Relaxed structures from a DFT study of these cases:
- the sublimation Al2(StBu)6(s) → Al2(StBu)6(g); molecular crystal, 1 formula unit per primitive cell, an ordered model of a disordered crystal
- the sublimation 1/2 Al2(StBu)6(s) → AlC12H27S3(g); molecular crystal, 1 formula unit per primitive cell, an ordered model of a disordered crystal
- solid Al2(StBu)6; molecular crystal, 1 formula unit per primitive cell, an ordered model of a disordered crystal
- gaseous Al2(StBu)6; 1 formula unit per primitive cell, an ordered model of a disordered crystal
- gaseous AlC12H27S3, the monomer of Al2(StBu)6; 1 formula unit per primitive cell, an ordered model of a disordered crystal

They can include metastable forms, forms that only their symmetry keeps from distorting, and reference structures, such as a clean host or a free molecule. Many lattices were held, and may come from another functional.

The crystal (AlC12H27S3), relaxed in rev-vdW-DF2 with the lattice free:
{"group": "P-1", "cell": {"a": 9.773, "b": 9.831, "c": 9.976, "alpha": 82.68, "beta": 62.38, "gamma": 75.58}, "sites": [["Al", "2i", 0.3387, 0.5985, 0.6296], ["C", "2i", 0.0075, 0.1348, 0.3169], ["C", "2i", 0.0116, 0.2709, 0.3727], ["C", "2i", 0.0589, 0.7297, 0.4547], ["C", "2i", 0.1063, 0.8076, 0.0138], ["C", "2i", 0.1824, 0.2891, 0.3026], ["C", "2i", 0.2774, 0.7258, 0.9525], ["C", "2i", 0.2838, 0.5703, 0.994], ["C", "2i", 0.3087, 0.2067, 0.6169], ["C", "2i", 0.3098, 0.2245, 0.8644], ["C", "2i", 0.3678, 0.7841, 0.0145], ["C", "2i", 0.4102, 0.2146, 0.693], ["C", "2i", 0.4491, 0.9106, 0.3476], ["H", "2i", 0.0099, 0.1808, 0.5829], ["H", "2i", 0.0414, 0.7661, 0.9688], ["H", "2i", 0.0466, 0.7982, 0.1386], ["H", "2i", 0.0539, 0.6324, 0.4149], ["H", "2i", 0.0606, 0.1338, 0.1926], ["H", "2i", 0.0762, 0.0449, 0.3543], ["H", "2i", 0.1009, 0.9196, 0.9825], ["H", "2i", 0.1138, 0.8812, 0.6384], ["H", "2i", 0.1829, 0.74, 0.4009], ["H", "2i", 0.1909, 0.3839, 0.344], ["H", "2i", 0.2076, 0.2969, 0.646], ["H", "2i", 0.2086, 0.315, 0.8959], ["H", "2i", 0.2118, 0.5281, 0.9578], ["H", "2i", 0.2332, 0.2958, 0.1784], ["H", "2i", 0.2336, 0.557, 0.1181], ["H", "2i", 0.255, 0.1978, 0.3334], ["H", "2i", 0.2624, 0.1283, 0.9049], ["H", "2i", 0.2629, 0.1095, 0.6576], ["H", "2i", 0.3131, 0.7721, 0.1389], ["H", "2i", 0.3661, 0.8965, 0.9857], ["H", "2i", 0.3744, 0.9172, 0.4708], ["H", "2i", 0.376, 0.905, 0.292], ["H", "2i", 0.3769, 0.2025, 0.4932], ["H", "2i", 0.38, 0.2315, 0.9221], ["H", "2i", 0.4061, 0.5081, 0.9426], ["H", "2i", 0.4918, 0.7263, 0.9682], ["H", "2i", 0.4947, 0.0077, 0.3089], ["S", "2i", 0.0966, 0.5702, 0.6929], ["S", "2i", 0.3821, 0.7533, 0.7423], ["S", "2i", 0.4995, 0.6238, 0.3677]]}

A free molecule (2 Al, 24 C, 54 H and 6 S atoms), relaxed in rev-vdW-DF2:
86
pbc="F F F"
H 3.402 1.349 4.958
H 4.987 1.293 4.132
H 4.072 -0.214 4.415
H 2.554 3.038 3.261
H 4.139 2.996 2.435
H 2.646 2.685 1.519
H 4.217 -0.738 1.922
H 3.632 0.44 0.721
H 5.12 0.781 1.65
H -1.259 0.85 3.884
H -2.815 1.279 3.108
H -2.485 1.75 4.804
H -2.904 4.2 4.329
H -2.1 4.997 2.948
H -3.345 3.754 2.654
H -0.665 3.526 5.284
H 0.178 4.308 3.916
H 0.49 2.587 4.296
H -3.402 -1.349 -4.958
H -4.987 -1.293 -4.132
H -4.072 0.214 -4.415
H -2.554 -3.038 -3.261
H -4.139 -2.996 -2.435
H -2.646 -2.685 -1.519
H -4.217 0.738 -1.922
H -3.632 -0.44 -0.721
H -5.12 -0.781 -1.65
H 1.259 -0.85 -3.884
H 2.815 -1.279 -3.108
H 2.485 -1.75 -4.804
H 2.904 -4.2 -4.329
H 2.1 -4.997 -2.948
H 3.345 -3.754 -2.654
H 0.665 -3.526 -5.284
H -0.178 -4.308 -3.916
H -0.49 -2.587 -4.296
H -2.51 -1.636 3.229
H -0.807 -1.403 3.734
H -1.56 -3.01 3.862
H -3.016 -3.061 1.121
H -2.031 -4.383 1.807
H -1.65 -3.753 0.187
H 0.728 -3.361 0.898
H 0.374 -3.929 2.549
H 1.097 -2.315 2.3
H 2.51 1.636 -3.229
H 0.807 1.403 -3.734
H 1.56 3.01 -3.862
H 3.016 3.061 -1.121
H 2.031 4.383 -1.807
H 1.65 3.753 -0.187
H -0.728 3.361 -0.898
H -0.374 3.929 -2.549
H -1.097 2.315 -2.3
S 1.637 0.182 2.963
S -0.834 2.829 1.568
S -1.637 -0.182 -2.963
S 0.834 -2.829 -1.568
S -1.174 -0.879 0.82
S 1.174 0.879 -0.82
C 3.975 0.852 4.161
C 3.141 2.523 2.487
C 4.111 0.335 1.705
C -2.035 1.627 3.802
C -2.51 4.042 3.31
C -0.282 3.369 4.26
C -3.975 -0.852 -4.161
C -3.141 -2.523 -2.487
C -4.111 -0.335 -1.705
C 2.035 -1.627 -3.802
C 2.51 -4.042 -3.31
C 0.282 -3.369 -4.26
C -1.51 -2.096 3.248
C -1.996 -3.469 1.191
C 0.382 -3.042 1.891
C 1.51 2.096 -3.248
C 1.996 3.469 -1.191
C -0.382 3.042 -1.891
C 3.3 1.036 2.798
C -1.433 2.954 3.341
C -3.3 -1.036 -2.798
C 1.433 -2.954 -3.341
C -1.033 -2.479 1.846
C 1.033 2.479 -1.846
Al 0.282 0.921 1.356
Al -0.282 -0.921 -1.356

A free molecule (2 Al, 24 C, 54 H and 6 S atoms), relaxed in rev-vdW-DF2:
86
pbc="F F F"
H 2.689 2.306 0.868
H 4.336 2.394 1.53
H 2.936 2.664 2.601
H 3.795 -1.304 1.068
H 3.187 -0.049 -0.029
H 4.847 0.078 0.628
H 3.816 0.862 4.166
H 4.158 -0.777 3.548
H 5.211 0.587 3.082
H -0.7 0.99 4.419
H -2.358 1.656 4.275
H -1.337 2.07 5.683
H -1.59 4.541 5.25
H -1.245 5.216 3.632
H -2.672 4.173 3.876
H 0.732 3.568 5.346
H 1.11 4.19 3.713
H 1.293 2.445 4.076
H -2.553 -2.437 -5.257
H -4.208 -2.76 -4.663
H -3.706 -1.091 -5.05
H -1.582 -3.614 -3.246
H -3.223 -3.943 -2.619
H -2.018 -3.118 -1.599
H -4.421 -0.377 -2.726
H -3.728 -1.152 -1.282
H -4.885 -2.051 -2.307
H 1.161 -4.224 -3.421
H 0.461 -2.709 -4.067
H 2.006 -3.326 -4.716
H 2.982 -0.39 -2.53
H 1.538 -0.487 -3.583
H 3.108 -1.07 -4.178
H 4.109 -3.221 -3.318
H 4.062 -2.546 -1.662
H 3.304 -4.124 -2.004
H -2.62 -0.729 3.282
H -0.882 -1.11 3.498
H -2.115 -2.334 3.878
H -3.961 -1.978 1.476
H -3.338 -3.55 2.052
H -3.125 -3.082 0.348
H -0.619 -3.514 0.614
H -0.809 -3.891 2.347
H 0.32 -2.605 1.83
H 1.321 2.54 -3.429
H -0.253 1.73 -3.707
H -0.136 3.504 -3.796
H 1.684 3.952 -1.365
H 0.202 4.886 -1.702
H 0.405 4.091 -0.117
H -1.854 2.899 -0.482
H -2.02 3.666 -2.079
H -2.09 1.888 -1.946
S 1.59 -0.058 2.526
S -0.921 2.887 2.003
S -1.534 -0.596 -3.244
S 1.224 -2.368 -1.141
S -1.565 -0.583 0.619
S 0.711 1.261 -0.934
C 3.303 2.073 1.751
C 3.809 -0.224 0.86
C 4.169 0.293 3.292
C -1.328 1.876 4.596
C -1.623 4.332 4.167
C 0.683 3.34 4.266
C -3.366 -2.048 -4.626
C -2.397 -3.21 -2.629
C -4.049 -1.329 -2.319
C 1.399 -3.218 -3.799
C 2.465 -1.003 -3.283
C 3.491 -3.118 -2.409
C -1.856 -1.515 3.186
C -3.136 -2.7 1.379
C -0.653 -3.073 1.621
C 0.235 2.61 -3.265
C 0.597 3.989 -1.195
C -1.604 2.791 -1.548
C 3.302 0.576 2.061
C -0.771 3.095 3.863
C -2.904 -1.875 -3.175
C 2.177 -2.411 -2.758
C -1.795 -2.074 1.765
C -0.096 2.757 -1.778
Al 0.055 1.005 1.319
Al -0.339 -0.813 -1.375

A free molecule (1 Al, 12 C, 27 H and 3 S atoms), relaxed in rev-vdW-DF2:
43
pbc="F F F"
H -0.503 2.094 -4.406
H 1.21 2.128 -4.909
H 0.631 3.238 -3.636
H -0.319 -0.395 -3.932
H 1.387 -0.357 -4.459
H 0.965 -1.023 -2.862
H 2.429 2.385 -2.06
H 2.605 0.636 -1.744
H 3.021 1.295 -3.346
H -1.3 2.859 0.605
H -1.219 2.941 2.387
H -2.661 3.548 1.525
H -4.151 2.061 2.935
H -3.83 0.308 3.047
H -2.715 1.47 3.817
H -4.273 1.873 0.413
H -3.93 0.123 0.515
H -2.919 1.178 -0.512
H 2.667 -4.11 0.205
H 3.784 -2.965 0.996
H 2.934 -4.197 1.969
H 0.162 -3.918 0.589
H 0.436 -4.028 2.351
H -0.495 -2.665 1.679
H 1.126 -1.003 2.821
H 2.05 -2.372 3.488
H 2.878 -1.134 2.503
S -0.345 1.448 -1.615
S -1.262 0.038 1.797
S 1.632 -1.46 -0.164
Al 0.008 0.008 0.005
C 0.529 2.223 -4.047
C 0.715 -0.239 -3.591
C 2.318 1.382 -2.499
C -1.886 2.761 1.531
C -3.357 1.295 2.941
C -3.467 1.119 0.439
C 2.836 -3.51 1.112
C 0.362 -3.331 1.497
C 1.945 -1.707 2.613
C 0.891 1.161 -3.002
C -2.556 1.391 1.637
C 1.669 -2.548 1.367
